Relaxed point defects in Ti2Mo2C3 (C2/m)

Each is one defect in a periodic cell, named by the atoms that it adds and removes. Nearby atoms may have rearranged, and its site needn't be the most stable one. Unless it was free, the lattice is the bulk crystal's, which may come from another functional.

Br in place of one C atom (BrC29Mo20Ti20), relaxed in r2SCAN:
70
Lattice="-3.9902 7.6135 -5.1631 -3.9902 -7.6135 -5.1631 -10.0712 0 0.0068" pbc="T T T"
Ti -14.388 0 -9.696
C -15.755 -1.549 -9.054
C -15.755 1.549 -9.054
C -10.765 0 -9.05
Mo -12.083 -1.521 -8.443
Mo -12.083 1.521 -8.443
Mo -6.833 0 -8.228
Mo -15.03 -4.569 -7.023
Mo -9.969 -3.038 -7.036
Mo -14.996 -1.541 -7.015
Mo -9.98 0 -7.033
Mo -14.996 1.541 -7.015
Mo -9.969 3.038 -7.036
Mo -15.03 4.569 -7.023
C -11.238 -4.512 -6.439
C -6.251 -3.04 -6.424
C -11.29 -1.521 -6.437
C -11.29 1.521 -6.437
C -6.251 3.04 -6.424
C -11.238 4.512 -6.439
C -6.209 0 -6.325
Ti -12.518 -5.943 -5.865
Ti -12.518 5.943 -5.865
Ti -7.66 -4.549 -5.816
Ti -12.664 -3.028 -5.803
Ti -7.632 -1.525 -5.77
Ti -12.676 0 -5.824
Ti -7.632 1.525 -5.77
Ti -12.664 3.028 -5.803
Ti -7.66 4.549 -5.816
C -9.026 -6.082 -5.16
C -3.99 -4.581 -5.163
C -9.026 -3.024 -5.16
C -3.99 -1.535 -5.163
C -9.026 0 -5.16
C -3.99 1.535 -5.163
C -9.026 3.024 -5.16
C -3.99 4.581 -5.163
C -9.026 6.082 -5.16
Ti -5.534 -5.943 -4.455
Ti -10.391 -4.549 -4.504
Ti -5.388 -3.028 -4.516
Ti -10.42 -1.525 -4.549
Ti -5.375 0 -4.496
Ti -10.42 1.525 -4.549
Ti -5.388 3.028 -4.516
Ti -10.391 4.549 -4.504
Ti -5.534 5.943 -4.455
C -11.843 0 -3.994
C -6.813 -4.512 -3.881
C -11.801 -3.04 -3.895
C -6.761 -1.521 -3.882
C -6.761 1.521 -3.882
C -11.801 3.04 -3.895
C -6.813 4.512 -3.881
Mo -3.021 -4.569 -3.296
Mo -8.083 -3.038 -3.283
Mo -3.055 -1.541 -3.305
Mo -8.072 0 -3.286
Mo -3.055 1.541 -3.305
Mo -8.083 3.038 -3.283
Mo -3.021 4.569 -3.296
Mo -11.219 0 -2.091
Mo -5.969 -1.521 -1.877
Mo -5.969 1.521 -1.877
C -2.296 -1.549 -1.266
C -7.287 0 -1.27
C -2.296 1.549 -1.266
Ti -3.664 0 -0.623
Br 0 0 0
